Relaxed point defects in SbNaCs2Br6 (Fm-3m)

Each is one defect in a periodic cell, named by the atoms that it adds and removes. Nearby atoms may have rearranged, and its site needn't be the most stable one. Unless it was free, the lattice is the bulk crystal's, which may come from another functional.

One Br vacancy (Br29Cs10Na5Sb5, charge +1), relaxed in r2SCAN+rVV10:
49
Lattice="0 11.2415 0 -11.2415 5.6208 -5.6208 -5.6208 5.6208 11.2415" pbc="T T T"
Br -10.909 16.865 -2.879
Br -5.946 5.622 -2.837
Br -11.213 11.231 -2.72
Cs -8.421 8.596 -2.592
Cs -8.416 13.89 -2.595
Br -2.834 5.607 -0.206
Sb -5.622 5.619 -0.032
Na -0.042 5.619 0.005
Br -5.511 8.411 -0.022
Br -11.291 8.453 0.047
Na -5.711 11.241 0.001
Br -11.275 14.019 0.033
Br -5.527 14.069 -0.023
Na -11.213 16.856 -0.027
Sb -11.348 11.237 0.071
Br -2.441 11.245 0.073
Br -8.387 5.627 0.185
Br -8.524 11.232 0.284
Br -5.505 5.614 2.725
Cs -14.087 14.199 2.664
Cs -14.086 19.514 2.67
Cs -2.79 2.879 2.822
Cs -8.44 8.382 2.849
Cs -2.79 8.354 2.819
Br -5.469 11.242 2.793
Cs -8.433 14.096 2.842
Br -11.709 11.24 2.857
Br -11.339 16.853 2.864
Br -2.842 5.627 5.482
Br -2.808 11.227 5.518
Br -8.391 11.251 5.507
Na -5.702 5.618 5.6
Br -11.434 8.419 5.637
Br -5.625 8.457 5.571
Sb -16.724 11.24 5.608
Na -11.163 11.249 5.617
Sb -5.58 11.24 5.558
Br -16.695 13.994 5.615
Br -5.603 14.022 5.572
Br -8.513 16.848 5.606
Sb -11.334 16.862 5.634
Br -16.711 19.724 5.627
Br -11.459 14.066 5.654
Br -14.069 16.875 5.716
Cs -8.449 8.483 8.306
Cs -8.448 13.996 8.312
Br -5.583 11.238 8.355
Br -11.174 16.867 8.444
Br -5.525 5.616 8.466

One Br vacancy (Br29Cs10Na5Sb5, charge -1), relaxed in r2SCAN+rVV10:
49
Lattice="0 11.2415 0 -11.2415 5.6208 -5.6208 -5.6208 5.6208 11.2415" pbc="T T T"
Br -5.751 11.204 -2.855
Br -6.135 5.643 -2.848
Br -10.689 16.842 -2.817
Cs -8.429 8.546 -2.659
Br -10.952 11.257 -2.74
Cs -8.412 13.927 -2.713
Br -2.847 5.597 -0.24
Br -5.731 14.079 -0.076
Na -11.249 16.862 -0.08
Sb -5.714 5.612 -0.049
Na -0.023 5.613 0.043
Br -5.671 8.385 0.013
Br -11.36 8.461 -0.025
Sb -11.325 11.246 0.024
Na -5.659 11.234 0.009
Br -2.931 11.253 0.047
Br -11.19 14.022 0.06
Br -8.404 5.662 0.399
Br -8.529 11.175 0.351
Cs -2.713 2.628 2.594
Cs -2.678 8.623 2.563
Cs -14.066 14.238 2.642
Br -5.463 5.532 2.701
Cs -14.082 19.469 2.659
Br -11.768 11.21 2.815
Br -11.252 16.891 2.822
Br -5.793 11.276 2.874
Cs -8.528 8.453 2.986
Cs -8.493 14.05 2.965
Br -2.75 5.728 5.089
Br -2.837 11.185 5.413
Br -13.972 16.897 5.51
Na -5.563 5.628 5.588
Br -11.329 8.443 5.632
Br -5.757 8.459 5.603
Sb -16.043 11.239 5.597
Na -12.609 11.235 5.612
Sb -5.765 11.245 5.618
Br -11.407 14.037 5.564
Br -5.635 14.027 5.643
Br -16.442 14.065 5.649
Sb -11.296 16.857 5.621
Br -16.492 19.656 5.623
Br -8.466 11.299 5.729
Br -8.415 16.815 5.744
Br -5.038 5.63 8.35
Br -5.568 11.218 8.414
Cs -8.134 8.155 8.68
Cs -8.134 14.307 8.682

One Cs vacancy (Br30Cs9Na5Sb5, charge -1), relaxed in r2SCAN+rVV10:
49
Lattice="0 11.2415 0 -11.2415 5.6208 -5.6208 -5.6208 5.6208 11.2415" pbc="T T T"
Na -11.16 11.146 -5.561
Br -11.347 16.691 -2.876
Cs -8.436 14.061 -2.829
Br -11.355 11.41 -2.741
Na -5.702 11.144 -0.086
Na -11.16 16.959 -0.086
Sb -5.568 5.547 0.02
Br -2.793 5.57 0.017
Br -2.828 11.185 -0.021
Sb -11.265 11.313 0.042
Br -8.349 5.427 0.105
Br -5.529 8.339 0.134
Br -11.347 8.523 0.088
Br -14.051 11.31 0.114
Br -8.49 11.431 0.124
Br -5.49 14.019 0.072
Br -11.342 14.085 0.097
Cs -8.44 8.456 2.734
Cs -2.734 2.787 2.793
Br -5.492 5.523 2.802
Cs -2.833 8.419 2.831
Br -5.58 11.249 2.829
Br -11.258 11.304 2.819
Cs -8.409 14.066 2.841
Br -11.227 16.914 2.788
Cs -14.078 19.682 2.767
Cs -14.044 14.079 2.87
Br -11.162 8.464 5.495
Br -14.131 11.065 5.487
Br -11.129 14.145 5.534
Br -8.432 16.944 5.494
Br -13.995 17.039 5.48
Na -5.619 5.621 5.613
Br -5.614 8.458 5.613
Br -8.407 11.24 5.557
Sb -5.62 11.242 5.61
Br -5.628 14.019 5.616
Sb -11.218 16.932 5.563
Na -11.309 11.339 5.691
Br -2.834 11.253 5.66
Br -11.13 17.04 8.343
Br -5.763 5.526 8.423
Cs -8.407 8.418 8.391
Br -5.664 11.241 8.393
Cs -8.504 14.025 8.438
Br -11.123 11.071 8.483
Br -5.72 8.339 11.09
Br -5.736 14.019 11.153
Sb -5.672 16.793 11.205

One Sb vacancy (Br30Cs10Na5Sb4, charge -3), relaxed in r2SCAN+rVV10:
49
Lattice="0 11.2415 0 -11.2415 5.6208 -5.6208 -5.6208 5.6208 11.2415" pbc="T T T"
Br -11.239 8.507 -5.62
Na -11.24 11.235 -5.62
Cs -8.683 8.168 -3.063
Cs -8.682 14.301 -3.063
Br -11.237 16.855 -2.763
Br -5.651 5.622 -2.73
Br -11.183 11.238 -2.733
Na -11.286 16.861 -0.053
Sb -5.639 5.62 0.035
Br -2.884 5.618 0.048
Br 0 8.343 0.002
Br -5.692 8.394 0.037
Br -13.971 11.247 0.013
Sb -11.205 11.239 0.021
Na -5.563 11.242 -0.044
Br -2.852 11.236 0.006
Br -5.693 14.086 0.032
Br -8.432 5.621 0.101
Br -11.192 8.465 0.063
Br -8.415 11.236 0.054
Br -11.183 14.014 0.067
Cs -2.558 2.552 2.559
Cs -2.557 8.674 2.562
Br -5.626 5.615 2.823
Cs -8.43 8.432 2.812
Br -11.171 11.235 2.81
Br -5.688 11.24 2.813
Cs -8.43 14.046 2.811
Br -11.237 16.864 2.8
Cs -14.301 13.796 3.064
Cs -14.303 19.916 3.062
Br -8.432 16.853 5.522
Br -11.163 8.391 5.589
Br -5.681 8.463 5.562
Br -14.008 11.233 5.618
Br -8.445 11.246 5.569
Sb -5.656 11.239 5.602
Br -2.891 11.232 5.612
Br -5.668 14.012 5.556
Br -11.175 14.083 5.585
Br -13.975 16.861 5.576
Sb -11.222 16.858 5.587
Na -5.577 5.616 5.676
Na -11.297 11.236 5.668
Br -5.622 5.616 8.386
Br -5.679 11.241 8.356
Br -11.211 16.858 8.352
Cs -8.176 8.168 8.686
Cs -8.178 14.304 8.686

One interstitial Br atom (Br31Cs10Na5Sb5, charge -1), relaxed in r2SCAN+rVV10:
51
Lattice="0 11.2415 0 -11.2415 5.6208 -5.6208 -5.6208 5.6208 11.2415" pbc="T T T"
Br -11.042 14.115 -5.407
Br -8.112 11.422 -3.697
Cs -8.309 14.716 -2.829
Br -11.507 10.672 -2.681
Br -11.205 17.186 -2.742
Cs -8.389 8.231 -2.41
Br -11.142 13.949 -0.523
Na -5.683 11.281 -0.193
Br -5.398 14.12 -0.159
Sb -5.436 5.659 0.028
Br -2.725 5.827 -0.002
Sb -11.26 11.214 0.005
Sb -0.079 0.101 0.087
Br -8.309 5.576 0.105
Br -5.66 8.423 0.228
Br -8.509 11.112 0.202
Na -11.232 16.789 0.169
Br -2.766 11.031 0.304
Br -11.356 8.445 0.488
Cs -14.26 13.945 2.585
Cs -2.918 2.655 2.839
Br -5.419 5.452 2.776
Cs -2.828 8.324 2.828
Br -5.645 11.348 2.774
Br -11.327 11.748 2.766
Cs -8.251 14.057 2.813
Cs -8.489 8.278 2.911
Br -10.823 16.467 2.879
Cs -14.122 20.178 2.882
Br -13.923 16.976 4.168
Br -8.44 11.332 5.433
Br -11.398 8.539 5.531
Br -5.68 8.456 5.453
Br -8.462 16.83 5.498
Na -5.723 5.621 5.638
Br -2.845 5.687 5.631
Br -2.855 11.115 5.585
Sb -5.635 11.251 5.587
Na -11.276 11.361 5.566
Br -14.129 11.598 5.628
Br -5.493 14.021 5.716
Sb -11.568 16.892 5.727
Br -11.508 14.203 5.938
Na -16.155 16.871 5.888
Cs -8.445 8.556 8.164
Br -5.871 11.179 8.318
Cs -8.316 14.038 8.351
Br -10.402 16.885 8.433
Br -5.814 5.636 8.53
Br -11.075 11.419 8.453
Br -5.941 8.449 11.079

One interstitial Na atom (Br30Cs10Na6Sb5, charge +1), loosely relaxed in r2SCAN+rVV10:
51
Lattice="0 11.2415 0 -11.2415 5.6208 -5.6208 -5.6208 5.6208 11.2415" pbc="T T T"
Na -11.258 11.282 -5.466
Br -11.297 8.446 -5.375
Cs -8.396 8.383 -2.967
Cs -8.195 14.059 -2.886
Br -10.992 16.564 -2.773
Br -11.385 12.155 -2.693
Na -12.201 14.467 -1.352
Br -11.573 8.687 -0.74
Br -8.525 11.101 -0.178
Br -5.665 14.035 -0.151
Sb -5.698 5.592 -0.107
Br -2.867 5.684 -0.084
Br -5.852 8.363 -0.12
Br -8.44 5.505 0.024
Na -5.68 11.224 -0.014
Br -14.017 11.913 0.022
Br -2.806 11.163 0.104
Sb -11.228 11.319 0.067
Na -11.244 17.298 0.078
Br -10.895 13.978 0.953
Cs -3.477 8.347 2.454
Cs -3.067 2.717 2.594
Br -5.618 5.508 2.745
Br -11.172 10.576 2.691
Cs -8.383 8.27 2.812
Br -5.872 11.186 2.832
Br -11.409 17.243 2.843
Cs -14.154 19.684 2.882
Cs -8.119 14.04 3.029
Cs -14.111 14.174 2.975
Br -2.74 10.8 5.369
Br -11.235 14.072 5.373
Br -14.08 11.212 5.484
Na -11.195 11.234 5.458
Na -5.517 5.608 5.633
Br -5.946 8.488 5.634
Br -8.416 16.723 5.612
Sb -11.186 16.879 5.63
Sb -5.627 11.193 5.661
Br -5.247 14.021 5.688
Br -10.998 8.401 5.843
Br -8.32 11.468 5.804
Br -14.009 16.94 5.765
Br -5.492 11.175 8.41
Br -11.304 11.328 8.394
Cs -8.412 14.111 8.447
Br -11.109 16.725 8.376
Br -5.708 5.809 8.509
Cs -8.398 8.491 8.56
Br -5.662 14.135 11.004
Sb -5.618 16.846 11.233

Br in place of one Na atom (Br31Cs10Na4Sb5, charge -2), loosely relaxed in r2SCAN+rVV10:
50
Lattice="0 11.2415 0 -11.2415 5.6208 -5.6208 -5.6208 5.6208 11.2415" pbc="T T T"
Br -11.191 8.406 -5.555
Na -11.216 11.24 -5.54
Cs -8.277 8.417 -2.799
Br -11.364 11.25 -2.784
Cs -8.251 14.049 -2.789
Br -11.135 16.851 -2.844
Br -8.416 5.585 -0.179
Br -11.297 8.451 -0.078
Br -8.71 11.255 -0.103
Br -11.344 14.023 -0.062
Na -11.256 16.858 -0.087
Sb -5.613 5.62 -0.004
Br -5.653 8.287 -0.034
Sb -11.313 11.243 -0.037
Br -5.62 11.24 -0.001
Br -5.577 14.194 0.029
Br -2.527 11.212 0.08
Br -2.816 5.657 0.161
Cs -8.41 8.438 2.636
Cs -8.396 14.049 2.645
Br -11.133 16.857 2.623
Cs -2.961 2.816 2.788
Br -5.784 5.645 2.802
Cs -2.986 8.431 2.782
Br -11.207 11.234 2.766
Cs -14.048 14.048 2.809
Cs -14.044 19.669 2.804
Br -5.675 11.237 3.086
Br -11.186 8.403 5.545
Sb -11.206 16.855 5.546
Na -5.699 5.619 5.638
Br -2.991 5.596 5.581
Sb -16.784 11.236 5.65
Na -11.154 11.236 5.597
Br -11.154 14.072 5.559
Br -14.013 16.835 5.593
Br -8.457 16.866 5.578
Br -5.674 8.454 5.695
Br -8.394 11.238 5.656
Sb -5.646 11.241 5.69
Br -13.863 11.276 5.664
Br -2.841 11.253 5.65
Br -5.69 14.026 5.674
Br -16.735 19.696 5.676
Br -11.173 16.862 8.152
Br -11.063 11.215 8.433
Br -5.637 5.619 8.47
Cs -8.442 8.423 8.589
Br -5.714 11.243 8.611
Cs -8.454 14.057 8.574

Br in place of one Na atom (Br31Cs10Na4Sb5, charge -1, atomic moments summing to 0.8 μB), loosely relaxed in r2SCAN+rVV10:
50
Lattice="0 11.2415 0 -11.2415 5.6208 -5.6208 -5.6208 5.6208 11.2415" pbc="T T T"
Br -11.207 8.404 -5.563
Na -11.217 11.239 -5.544
Cs -8.373 8.441 -2.889
Cs -8.35 14.03 -2.888
Br -11.383 11.255 -2.79
Br -11.115 16.845 -2.839
Br -8.37 5.585 -0.19
Br -11.285 8.452 -0.069
Br -8.743 11.26 -0.122
Na -11.256 16.858 -0.083
Sb -5.615 5.621 -0.004
Br -5.645 8.335 -0.033
Sb -11.346 11.241 -0.036
Br -5.618 11.244 -0.002
Br -11.343 14.023 -0.045
Br -5.584 14.148 0.022
Br -2.492 11.201 0.097
Br -2.863 5.659 0.174
Br -11.1 16.858 2.624
Cs -8.494 8.46 2.739
Cs -8.483 14.025 2.746
Br -5.796 5.648 2.757
Br -11.228 11.231 2.761
Cs -14.048 14.042 2.811
Cs -14.046 19.675 2.802
Cs -2.863 2.793 2.879
Cs -2.883 8.45 2.882
Br -5.666 11.239 3.122
Sb -11.212 16.856 5.509
Na -5.697 5.62 5.639
Br -2.99 5.59 5.563
Br -11.207 8.403 5.55
Sb -16.75 11.235 5.647
Na -11.156 11.237 5.597
Br -11.16 14.073 5.561
Br -14.012 16.828 5.558
Br -8.454 16.874 5.569
Br -5.653 8.456 5.689
Br -8.398 11.231 5.664
Sb -5.642 11.243 5.727
Br -13.863 11.284 5.683
Br -2.843 11.258 5.685
Br -5.683 14.026 5.67
Br -16.733 19.695 5.659
Br -11.181 16.858 8.115
Br -5.617 5.622 8.475
Cs -8.359 8.4 8.49
Br -11.053 11.213 8.479
Cs -8.367 14.076 8.48
Br -5.749 11.245 8.611

Br in place of one Sb atom (Br31Cs10Na5Sb4, charge +2), loosely relaxed in r2SCAN+rVV10:
50
Lattice="0 11.2415 0 -11.2415 5.6208 -5.6208 -5.6208 5.6208 11.2415" pbc="T T T"
Na -11.235 11.205 -5.565
Br -11.228 16.594 -5.522
Br -11.181 8.552 -5.311
Br -11.277 15.955 -3.056
Br -5.635 5.576 -2.778
Cs -8.405 8.547 -2.837
Br -11.181 11.569 -2.733
Cs -8.17 13.929 -2.675
Br -11.187 8.526 -0.205
Br -8.421 5.564 -0.104
Na -11.24 16.95 -0.095
Sb -5.635 5.653 0.033
Br -2.876 5.733 -0.02
Br -5.668 8.431 0.043
Sb -11.242 11.339 -0.017
Na -5.61 11.288 0.02
Br -11.396 14.122 0.035
Br -2.576 10.954 0.052
Br -8.475 11.338 0.105
Br -5.496 14.084 0.205
Cs -2.675 2.982 2.707
Cs -8.599 14.168 2.732
Cs -13.717 19.767 2.727
Br -5.732 5.679 2.805
Cs -8.556 8.33 2.762
Br -11.278 11.293 2.818
Br -11.249 16.911 2.828
Cs -2.985 8.167 2.92
Br -5.672 10.844 3.002
Cs -14.003 14.114 2.998
Br -5.712 13.87 5.102
Br -2.912 11.318 5.416
Br -2.819 5.546 5.634
Br -11.164 8.442 5.623
Br -8.273 11.114 5.641
Sb -5.601 11.238 5.58
Na -11.189 11.281 5.623
Br -11.353 14.099 5.624
Sb -11.235 16.917 5.617
Br -13.957 17.012 5.599
Br -8.412 16.851 5.693
Na -5.619 5.544 5.752
Br -14.299 10.994 5.778
Br -5.529 8.546 5.935
Br -5.542 11.878 8.175
Cs -8.71 14.083 8.327
Br -11.178 16.899 8.433
Cs -8.444 8.427 8.645
Br -5.576 5.907 8.786
Br -5.583 13.707 10.185

Br in place of one Sb atom (Br31Cs10Na5Sb4, charge +1, atomic moments summing to 0.8 μB), relaxed in r2SCAN+rVV10:
50
Lattice="0 11.2415 0 -11.2415 5.6208 -5.6208 -5.6208 5.6208 11.2415" pbc="T T T"
Br -11.222 16.697 -5.571
Na -11.245 11.309 -5.549
Br -11.231 8.646 -5.218
Br -11.291 16.01 -3.07
Br -5.654 5.531 -2.79
Cs -8.409 8.579 -2.813
Br -11.178 11.649 -2.718
Cs -8.186 13.965 -2.719
Br -11.082 8.503 -0.19
Br -8.437 5.511 -0.115
Br -5.727 8.402 -0.144
Br -2.557 11.007 -0.053
Na -11.238 16.922 -0.145
Sb -5.64 5.639 0.019
Br -2.886 5.792 0.02
Sb -11.262 11.337 -0.004
Na -5.634 11.262 0.034
Br -8.478 11.418 0.129
Br -11.472 14.083 0.146
Br -5.466 14.064 0.203
Cs -13.781 19.643 2.637
Cs -8.536 8.385 2.744
Cs -2.753 2.902 2.771
Br -5.75 5.738 2.791
Br -5.647 10.848 2.847
Br -11.347 11.29 2.819
Cs -8.567 14.099 2.784
Br -11.225 16.885 2.83
Cs -3.001 8.221 2.953
Cs -14.006 14.237 3.028
Br -5.752 13.881 5.309
Sb -5.599 11.162 5.548
Br -2.831 11.399 5.452
Br -2.809 5.431 5.597
Br -11.209 8.413 5.576
Br -8.357 11.094 5.573
Na -11.193 11.259 5.612
Sb -11.219 16.913 5.632
Na -5.622 5.5 5.734
Br -11.334 14.074 5.673
Br -8.42 16.856 5.683
Br -13.962 17.025 5.657
Br -14.281 11.156 5.803
Br -5.468 8.359 5.958
Br -5.531 11.394 8.321
Cs -8.636 13.953 8.262
Br -11.103 16.935 8.434
Cs -8.394 8.522 8.599
Br -5.513 6.113 8.791
Br -5.564 13.822 10.171

Cs in place of one Br atom (Br29Cs11Na5Sb5, charge +2), relaxed in r2SCAN+rVV10:
50
Lattice="0 11.2415 0 -11.2415 5.6208 -5.6208 -5.6208 5.6208 11.2415" pbc="T T T"
Br -5.877 5.62 -2.923
Br -10.857 16.838 -2.914
Br -5.642 11.227 -2.804
Br -11.228 11.244 -2.685
Cs -8.443 13.788 -2.45
Cs -8.45 8.683 -2.436
Br -13.911 16.84 -0.267
Br -2.819 5.61 -0.243
Br -2.946 11.262 -0.116
Sb -5.61 5.615 -0.049
Na -0.043 5.621 -0.006
Br -5.544 8.401 -0.024
Br -11.296 8.46 0.029
Na -5.879 11.236 0.017
Sb -0.407 11.239 -0.013
Br -11.268 14.012 0.041
Br -5.559 14.073 -0.034
Na -11.146 16.856 -0.047
Br -8.363 5.627 0.129
Sb -11.4 11.239 0.074
Br -8.599 11.23 0.43
Cs -14.043 14.29 2.536
Cs -14.039 19.412 2.556
Br -5.517 5.609 2.684
Cs -2.834 2.912 2.815
Cs -8.358 8.315 2.844
Cs -2.842 8.324 2.81
Br -5.481 11.25 2.8
Cs -8.359 14.158 2.85
Br -11.801 11.23 2.904
Br -11.276 16.857 2.867
Br -2.877 5.637 5.476
Na -10.742 11.198 5.532
Sb -5.427 11.242 5.541
Na -5.727 5.617 5.64
Br -11.497 8.427 5.646
Br -5.581 8.454 5.551
Br -8.167 11.3 5.555
Br -11.45 14.028 5.631
Br -5.518 14.029 5.57
Sb -11.357 16.844 5.64
Br -16.665 19.764 5.618
Cs -13.887 11.264 5.748
Br -16.663 13.953 5.661
Br -14.075 16.83 5.71
Br -8.523 16.86 5.682
Cs -8.456 8.515 8.286
Cs -8.467 13.973 8.297
Br -5.485 11.223 8.362
Br -5.376 5.641 8.549

Cs in place of one Sb atom (Br30Cs11Na5Sb4, charge -2), relaxed in r2SCAN+rVV10:
50
Lattice="0 11.2415 0 -11.2415 5.6208 -5.6208 -5.6208 5.6208 11.2415" pbc="T T T"
Cs -11.24 5.629 -5.606
Cs -8.539 8.274 -2.937
Cs -8.544 14.184 -2.944
Br -5.587 5.613 -2.778
Br -11.223 11.269 -2.733
Br -11.225 16.828 -2.436
Br -14.014 11.243 -0.058
Sb -5.642 5.616 -0.037
Br -2.889 5.63 0.007
Na -0.002 5.63 0.004
Br -5.752 8.384 -0.041
Sb -11.274 11.238 0.022
Br -8.512 11.241 -0.01
Na -5.814 11.238 -0.021
Br -3.179 11.215 -0.012
Br -5.722 14.086 -0.035
Br -8.425 5.607 0.099
Br -11.254 8.464 0.081
Br -11.258 14.003 0.14
Na -11.253 16.856 0.199
Cs -2.691 2.664 2.679
Br -5.578 5.611 2.726
Cs -2.679 8.564 2.682
Cs -8.428 8.432 2.806
Br -11.155 11.216 2.803
Br -5.688 11.235 2.806
Cs -8.425 14.043 2.809
Cs -14.17 13.906 2.924
Br -11.279 16.876 2.896
Cs -14.161 19.81 2.92
Na -5.601 5.62 5.43
Br -5.603 8.466 5.503
Br -5.597 14.007 5.499
Br -8.429 16.86 5.53
Br -13.678 11.239 5.597
Na -11.043 11.239 5.639
Br -8.344 11.241 5.616
Sb -5.578 11.236 5.591
Br -16.858 14.339 5.619
Br -13.967 16.856 5.606
Br -11.119 8.389 5.663
Br -2.839 11.234 5.66
Br -11.118 14.09 5.653
Sb -11.218 16.862 5.659
Br -5.613 5.61 8.066
Br -5.629 11.224 8.339
Br -11.292 16.86 8.396
Cs -8.302 8.269 8.54
Cs -8.298 14.186 8.537
Br -5.598 13.782 11.186

Na in place of one Br atom (Br29Cs10Na6Sb5, charge +2), relaxed in r2SCAN+rVV10:
50
Lattice="0 11.2415 0 -11.2415 5.6208 -5.6208 -5.6208 5.6208 11.2415" pbc="T T T"
Br -10.345 16.826 -3.069
Br -6.16 5.64 -3.043
Br -11.161 11.172 -2.65
Cs -8.364 13.75 -2.591
Cs -8.354 8.796 -2.075
Br -2.827 5.283 -0.228
Na -11.12 16.845 -0.246
Br -5.701 14.07 -0.064
Na -0.002 5.375 0.006
Sb -5.6 5.585 -0.049
Br -5.289 8.394 0.009
Br -0.491 8.353 -0.045
Na -5.652 11.215 -0.019
Br -11.135 14.009 0.019
Br -11.369 8.451 0.103
Sb -11.371 11.239 0.14
Br -8.343 5.79 0.256
Br -8.543 11.176 0.525
Br -2.378 11.543 0.516
Cs -14.046 14.271 2.431
Br -5.455 5.593 2.626
Cs -14.113 19.376 2.664
Br -5.405 11.367 2.766
Cs -8.333 14.138 2.76
Br -11.344 16.836 2.816
Cs -8.432 8.337 2.929
Cs -2.826 8.399 2.853
Br -12.039 11.172 2.912
Cs -2.789 2.992 2.958
Br -2.717 11.199 5.41
Br -8.278 11.362 5.36
Br -16.165 13.797 5.417
Br -2.851 5.772 5.459
Br -5.696 8.445 5.506
Na -10.949 11.155 5.465
Sb -5.506 11.255 5.516
Br -11.701 13.962 5.523
Br -8.543 16.643 5.461
Sb -11.337 16.827 5.545
Na -5.702 5.614 5.631
Br -11.222 8.333 5.586
Br -5.492 14.027 5.632
Br -14.081 17.125 5.656
Na -13.887 12.434 6.517
Cs -8.538 8.469 8.215
Cs -8.618 13.784 8.216
Br -5.614 11.172 8.322
Br -11.151 16.787 8.409
Br -6.349 16.731 8.464
Sb -5.618 16.61 11.032

Na in place of one Sb atom (Br30Cs10Na6Sb4, charge -2), relaxed in r2SCAN+rVV10:
50
Lattice="0 11.2415 0 -11.2415 5.6208 -5.6208 -5.6208 5.6208 11.2415" pbc="T T T"
Cs -8.582 8.252 -2.986
Cs -8.586 14.21 -2.99
Br -11.195 11.243 -2.755
Br -11.227 16.853 -2.783
Br -5.615 5.616 -2.746
Na -11.268 16.861 -0.052
Sb -5.631 5.617 0.023
Br -2.865 5.62 0.034
Br -5.679 8.394 0.009
Br -11.213 8.462 0.038
Br -13.983 11.243 -0.022
Sb -11.213 11.239 0.009
Br -8.426 11.238 0.019
Na -5.571 11.239 -0.036
Br -2.839 11.231 -0.002
Br -5.672 14.082 0.01
Br -8.42 5.615 0.066
Br -11.21 14.016 0.052
Cs -2.637 2.64 2.642
Cs -2.629 8.588 2.644
Br -5.611 5.613 2.806
Cs -8.429 8.432 2.806
Br -11.186 11.23 2.798
Br -5.667 11.24 2.815
Cs -8.428 14.046 2.806
Br -11.25 16.867 2.806
Cs -14.22 13.884 2.966
Cs -14.215 19.832 2.964
Br -11.181 8.393 5.608
Br -5.647 8.46 5.564
Na -16.856 11.238 5.618
Br -14.011 11.235 5.609
Br -8.427 11.241 5.592
Sb -5.641 11.237 5.602
Br -2.871 11.235 5.627
Br -5.643 14.014 5.567
Br -16.858 14.101 5.618
Br -11.178 14.082 5.602
Na -16.858 16.856 5.617
Br -13.988 16.854 5.578
Sb -11.226 16.859 5.592
Br -8.436 16.86 5.552
Br -16.854 19.611 5.612
Na -5.586 5.615 5.659
Na -11.278 11.238 5.654
Br -5.62 5.615 8.389
Br -5.655 11.232 8.367
Br -11.247 16.858 8.361
Cs -8.263 8.25 8.598
Cs -8.259 14.213 8.599

Sb in place of one Br atom (Br29Cs10Na5Sb6, charge -2), loosely relaxed in r2SCAN+rVV10:
50
Lattice="0 11.2415 0 -11.2415 5.6208 -5.6208 -5.6208 5.6208 11.2415" pbc="T T T"
Na -11.222 11.23 -5.611
Cs -8.615 8.388 -2.855
Cs -8.616 14.096 -2.859
Br -11.27 11.25 -2.751
Br -5.548 5.627 -2.739
Br -11.41 16.85 -2.67
Br -8.445 11.231 -0.056
Br -0.198 2.933 -0.013
Br -8.437 5.626 0.009
Sb -5.628 5.618 -0.002
Br -0.185 8.29 -0.023
Br -5.727 8.392 0.012
Sb -11.221 11.238 0.027
Na -5.66 11.239 -0.031
Br -2.988 11.239 -0.009
Br -5.74 14.083 -0.002
Na -11.234 16.86 0.029
Br -2.894 5.613 0.067
Br -11.236 8.462 0.063
Br -13.986 11.247 0.075
Br -11.22 14.013 0.082
Br -14.054 16.847 0.066
Cs -2.77 2.637 2.645
Cs -2.768 8.59 2.638
Br -5.63 5.611 2.797
Cs -8.415 8.412 2.803
Br -11.02 11.224 2.779
Br -5.683 11.244 2.828
Cs -14.226 14.023 2.837
Cs -8.413 14.061 2.803
Br -11.259 16.863 2.821
Cs -14.224 19.697 2.846
Br -5.586 8.464 5.535
Br -5.564 14.016 5.542
Br -8.433 16.858 5.51
Na -5.562 5.621 5.583
Br -11.104 8.38 5.61
Sb -16.395 11.236 5.607
Sb -13.833 11.249 5.588
Sb -5.556 11.238 5.616
Br -8.299 11.253 5.637
Br -11.091 14.09 5.597
Br -13.995 16.848 5.574
Sb -11.198 16.853 5.599
Na -10.973 11.229 5.654
Br -5.84 5.627 8.272
Br -5.632 11.233 8.373
Br -11.284 16.847 8.363
Cs -8.412 8.264 8.594
Cs -8.405 14.213 8.591

Sb in place of one Na atom (Br30Cs10Na4Sb6, charge +2), relaxed in r2SCAN+rVV10:
50
Lattice="0 11.2415 0 -11.2415 5.6208 -5.6208 -5.6208 5.6208 11.2415" pbc="T T T"
Cs -8.552 8.401 -2.874
Cs -8.541 14.087 -2.874
Br -11.245 16.855 -2.887
Br -5.714 5.61 -2.756
Br -5.739 11.251 -2.752
Br -11.232 11.243 -2.746
Br -2.861 5.636 -0.099
Br -2.868 11.228 -0.133
Na -11.211 16.858 -0.058
Sb -5.615 5.617 -0.003
Na -0.021 5.616 0.045
Br -5.64 8.446 -0.01
Br -13.971 11.231 0.048
Sb -5.616 11.239 -0.001
Br -5.596 14.044 0.01
Br -14.049 16.858 0.009
Br -8.372 5.603 0.085
Br -11.222 8.461 0.064
Sb -11.314 11.239 0.055
Br -8.363 11.256 0.132
Br -11.239 14.013 0.067
Br -5.515 5.627 2.753
Br -11.237 11.235 2.806
Br -5.495 11.232 2.75
Cs -14.047 14.051 2.806
Cs -14.047 19.666 2.806
Cs -2.689 2.839 2.871
Cs -8.489 8.394 2.921
Cs -2.7 8.393 2.864
Cs -8.485 14.085 2.923
Br -11.298 16.861 2.883
Sb -11.293 16.859 5.538
Na -5.666 5.616 5.592
Br -11.298 8.395 5.621
Br -5.555 8.461 5.608
Sb -16.78 11.236 5.557
Br -14.123 11.245 5.569
Na -11.186 11.241 5.645
Br -8.357 11.242 5.627
Br -5.553 14.014 5.61
Br -11.301 14.084 5.625
Br -14.044 16.861 5.602
Br -8.493 16.858 5.605
Sb -5.559 11.237 5.695
Cs -8.363 8.463 8.31
Br -5.554 11.234 8.349
Cs -8.365 14.025 8.305
Br -5.612 5.62 8.428
Br -5.629 8.393 11.169
Br -5.616 14.083 11.164
